Relaxed surfaces of AlMgF5 (C2/c)

Miller indices refer to the conventional cell with roughly a = 7.1 Å, b = 7.3 Å, c = 7.0 Å, beta = 121.0°. A slab's termination, or an adsorbate's site, needn't be the most stable one. Unless it was free, the lattice is the bulk crystal's, which may come from another functional.

A (100) slab (8 Al, 40 F and 8 Mg atoms), relaxed in r2SCAN:
56
Lattice="6.9888 0 0 0 7.3029 0 0 0 26.0027" pbc="T T F"
F 5.242 0.226 7.159
F 1.748 7.077 7.159
F 3.232 2.02 7.56
F 6.727 5.283 7.56
F 0.254 2.001 7.704
F 3.749 5.302 7.704
Mg 3.493 0.016 7.77
Mg 6.987 7.287 7.77
F 5.235 3.352 7.889
F 1.741 3.95 7.889
Al 3.485 3.641 8.096
Al 6.98 3.662 8.096
F 3.503 0.072 9.726
F 0.009 7.231 9.726
F 3.47 3.546 9.81
F 6.965 3.757 9.81
Al 0.002 0.015 11.476
F 6.769 1.767 11.521
F 3.274 5.536 11.521
Al 3.497 7.288 11.476
F 1.752 0.257 11.714
F 3.722 1.722 11.706
Mg 3.501 3.633 11.714
Mg 0.007 3.67 11.714
F 0.228 5.58 11.706
F 5.246 7.046 11.714
F 1.753 3.498 12.558
F 5.247 3.805 12.558
F 6.982 0.154 13.444
F 3.488 7.149 13.444
Mg 5.234 0.019 14.288
F 5.013 1.929 14.296
F 6.984 3.395 14.288
F 3.489 3.908 14.288
F 1.519 5.374 14.296
Mg 1.74 7.284 14.288
F 1.967 1.885 14.482
Al 1.744 3.637 14.526
Al 5.239 3.666 14.526
F 5.461 5.418 14.482
F 5.265 0.106 16.192
F 1.77 7.197 16.192
F 5.232 3.58 16.277
F 1.737 3.723 16.277
Al 5.25 0.011 17.906
Al 1.755 7.292 17.906
F 3.5 0.299 18.114
F 0.006 7.004 18.114
Mg 5.242 3.636 18.233
Mg 1.748 3.667 18.233
F 1.492 1.65 18.298
F 4.987 5.652 18.298
F 5.503 1.631 18.443
F 2.008 5.672 18.443
F 3.493 3.426 18.844
F 6.987 3.877 18.844

A (001) slab (8 Al, 40 F and 8 Mg atoms), relaxed in r2SCAN with the first 22 atoms held:
56
Lattice="5.0782 0 0 0.346 10.1504 0 0 0 26.4664" pbc="T T F"
F 4.94 2.685 11.584
F 5.113 7.76 11.584
Al 3.778 1.345 11.715
Mg 1.326 3.883 11.715
Al 3.951 6.42 11.715
Mg 1.499 8.958 11.715
F 2.616 0.005 11.846
F 2.789 5.081 11.846
F 2.613 2.42 12.624
F 2.786 7.496 12.624
F 4.545 0.883 13.233
F 4.718 5.959 13.233
F 1.11 3.976 13.842
F 1.283 9.051 13.842
F 3.774 4.061 14.621
F 3.947 9.136 14.621
Al 4.98 0.102 14.751
Mg 2.527 2.639 14.751
Al 5.153 5.177 14.751
Mg 2.7 7.715 14.751
F 1.28 1.218 14.882
F 1.453 6.293 14.882
F 1.624 3.661 7.43
F 3.568 1.377 7.744
F 4.105 6.359 8.135
F 1.618 6.422 8.15
F 3.979 8.844 8.338
Al 2.532 2.613 8.546
F 1.169 1.431 8.567
F 3.953 3.696 8.631
Mg 0.391 4.886 8.562
Al 2.87 7.515 8.633
Mg 4.826 0.197 8.757
F 1.616 8.776 9.093
F 1.638 3.701 9.795
F 3.139 1.728 10.11
F 3.039 7.111 10.314
F 4.972 0.181 10.821
F 5.098 5.38 10.77
F 3.935 1.237 15.695
F 4.088 6.47 15.658
F 0.875 9.291 16.156
F 0.485 4.549 16.346
F 2.285 2.873 16.675
F 2.601 7.945 17.406
Mg 4.069 6.34 17.727
F 2.577 5.167 17.791
Al 1.264 9.128 17.841
Mg 3.459 1.641 17.902
Al 1.302 3.891 17.917
F 5.054 2.702 17.951
F 2.125 0.184 18.157
F 5.327 7.761 18.263
F 4.733 0.09 18.361
F 0.22 5.103 18.699
F 2.296 2.93 19.04

A (10-1) slab (16 Al, 80 F and 16 Mg atoms), relaxed in r2SCAN with the first 44 atoms held:
112
Lattice="7.3029 0 0 0 14.1198 0 0 0 26.4634" pbc="T T F"
F 1.885 0.102 11.513
F 1.767 3.632 11.513
F 1.885 7.162 11.513
F 1.767 10.692 11.513
Mg 0 0.069 11.714
Al 3.651 0.069 11.714
Al 0 3.599 11.714
Mg 3.651 3.599 11.714
Mg 0 7.129 11.714
Al 3.651 7.129 11.714
Al 0 10.659 11.714
Mg 3.651 10.659 11.714
F 5.418 0.036 11.914
F 5.536 3.566 11.914
F 5.418 7.096 11.914
F 5.536 10.626 11.914
F 3.561 1.658 12.612
F 0.091 5.188 12.612
F 3.561 8.718 12.612
F 0.091 12.248 12.612
F 0.23 2.734 13.232
F 3.421 6.264 13.232
F 0.23 9.794 13.232
F 3.421 13.324 13.232
F 0.091 0.279 13.852
F 3.561 3.809 13.852
F 0.091 7.339 13.852
F 3.561 10.869 13.852
F 5.536 1.902 14.549
F 5.418 5.432 14.549
F 5.536 8.962 14.549
F 5.418 12.491 14.549
Al 0 1.869 14.75
Mg 3.651 1.869 14.75
Mg 0 5.398 14.75
Al 3.651 5.398 14.75
Al 0 8.928 14.75
Mg 3.651 8.928 14.75
Mg 0 12.458 14.75
Al 3.651 12.458 14.75
F 1.767 1.835 14.95
F 1.885 5.365 14.95
F 1.767 8.895 14.95
F 1.885 12.425 14.95
F 0.092 13.921 7.436
F 3.583 10.355 7.466
F 0.085 10.943 7.631
F 3.613 7.345 7.786
F 0.015 3.544 8.04
F 3.607 14.095 8.052
F 5.373 1.726 8.203
F 5.602 5.426 8.164
F 1.692 5.397 8.336
F 1.943 1.76 8.435
F 5.5 8.947 8.49
F 5.524 12.382 8.453
Al 7.289 12.501 8.501
Mg 7.3 1.505 8.557
Al 3.676 1.625 8.615
Al 3.687 8.97 8.577
Mg 3.636 12.098 8.622
Al 7.274 5.194 8.679
Mg 3.663 5.552 8.665
F 1.875 8.946 8.757
F 1.738 12.382 8.789
F 3.702 3.447 8.919
Mg 0.015 9.414 8.87
F 7.256 6.801 9.475
F 3.8 10.348 9.815
F 7.152 13.841 9.794
F 7.123 11.272 10.036
F 3.843 7.897 10.129
F 3.844 1.257 10.31
F 7.047 4.552 10.27
F 7.236 2.031 10.774
F 3.72 5.459 10.764
F 3.738 12.659 10.775
F 7.23 8.999 10.887
F 3.725 -0.001 15.576
F 7.234 3.539 15.699
F 3.718 6.966 15.689
F 7.216 10.458 15.688
F 3.907 4.445 16.193
F 7.111 7.74 16.153
F 7.112 1.101 16.334
F 3.831 11.845 16.427
F 7.154 12.769 16.649
F 3.803 9.277 16.669
F 3.699 2.196 16.989
F 7.252 5.551 17.545
Mg 3.636 13.703 17.594
F 1.777 0.052 17.706
F 1.913 10.735 17.675
Mg 7.291 3.445 17.798
Al 3.681 3.803 17.784
Al 7.278 7.372 17.849
Mg 0.015 11.019 17.841
Al 7.267 0.028 17.886
Mg 3.655 7.492 17.907
F 5.454 0.051 17.973
F 1.709 7.237 18.029
Al 3.665 10.617 17.962
F 5.431 10.735 18.01
F 1.96 3.6 18.127
F 5.353 3.572 18.3
F 5.582 7.271 18.26
F 3.637 5.454 18.424
F 0.044 9.023 18.411
F 0.039 1.653 18.677
F 3.566 12.174 18.833
F 3.559 9.197 19.028
F 0.068 12.762 18.997

A (10-2) slab (12 Al, 60 F and 12 Mg atoms), relaxed in r2SCAN with the first 28 atoms held:
84
Lattice="7.3029 0 0 0 12.2669 0 0 0 23.4374" pbc="T T F"
F 5.536 0.073 10.654
F 1.767 6.206 10.654
Al 0 0.002 10.845
Mg 3.651 0.002 10.845
F 3.421 3.069 10.845
F 0.091 4.31 10.839
Al 0 6.135 10.845
Mg 3.651 6.135 10.845
F 3.882 9.202 10.845
F 7.212 10.443 10.839
F 0.091 1.827 10.851
F 7.212 7.961 10.851
F 5.536 6.065 11.036
F 1.767 12.198 11.036
F 5.418 3.14 12.402
F 1.885 9.273 12.402
F 7.073 0.002 12.592
F 3.742 1.244 12.586
Mg 0 3.069 12.592
Al 3.651 3.069 12.592
F 3.561 4.895 12.599
F 0.23 6.136 12.592
F 3.561 7.377 12.586
Mg 0 9.203 12.592
Al 3.651 9.203 12.592
F 3.742 11.028 12.599
F 1.885 2.999 12.783
F 5.418 9.132 12.783
F 1.749 -0.001 6.882
F 5.554 6.132 6.882
F 1.759 6.033 7.04
F 5.544 12.167 7.04
F 3.744 3.781 7.306
F 3.559 9.915 7.306
F 7.235 1.706 7.438
F 7.237 4.365 7.441
Al 7.288 6.102 7.396
F 0.068 7.84 7.438
F 0.066 10.499 7.441
Al 0.015 12.236 7.396
Mg 3.69 5.777 7.536
Mg 3.613 11.911 7.536
F 3.585 1.308 8.764
F 3.718 7.441 8.764
F 1.875 3.163 8.924
F 5.428 9.297 8.924
Al 3.63 3.126 8.985
Mg 7.281 3.051 8.986
Mg 0.022 9.185 8.986
Al 3.672 9.26 8.985
F 7.05 6.122 9.11
F 0.253 12.256 9.11
F 5.379 3.029 9.182
F 1.924 9.163 9.182
F 3.721 4.974 9.323
F 3.582 11.107 9.323
F 7.233 4.231 14.115
F 0.07 10.365 14.115
F 1.728 0.042 14.255
F 3.904 3.083 14.327
F 5.575 6.176 14.255
F 3.398 9.216 14.327
Mg 3.629 0.02 14.451
F 1.777 6.042 14.514
Al 0.021 6.078 14.452
Mg 3.674 6.153 14.451
F 5.526 12.175 14.514
Al 7.282 12.212 14.452
F 7.236 1.764 14.673
F 0.067 7.897 14.673
Mg 7.264 3.427 15.902
Mg 0.039 9.561 15.902
F 3.583 1.365 15.999
Al 3.667 3.102 16.042
F 3.717 4.84 15.997
F 3.72 7.498 15.999
Al 3.636 9.236 16.042
F 3.586 10.973 15.997
F 7.21 5.423 16.131
F 0.093 11.557 16.131
F 1.892 3.171 16.398
F 5.41 9.305 16.398
F 5.4 3.072 16.555
F 1.903 9.206 16.555
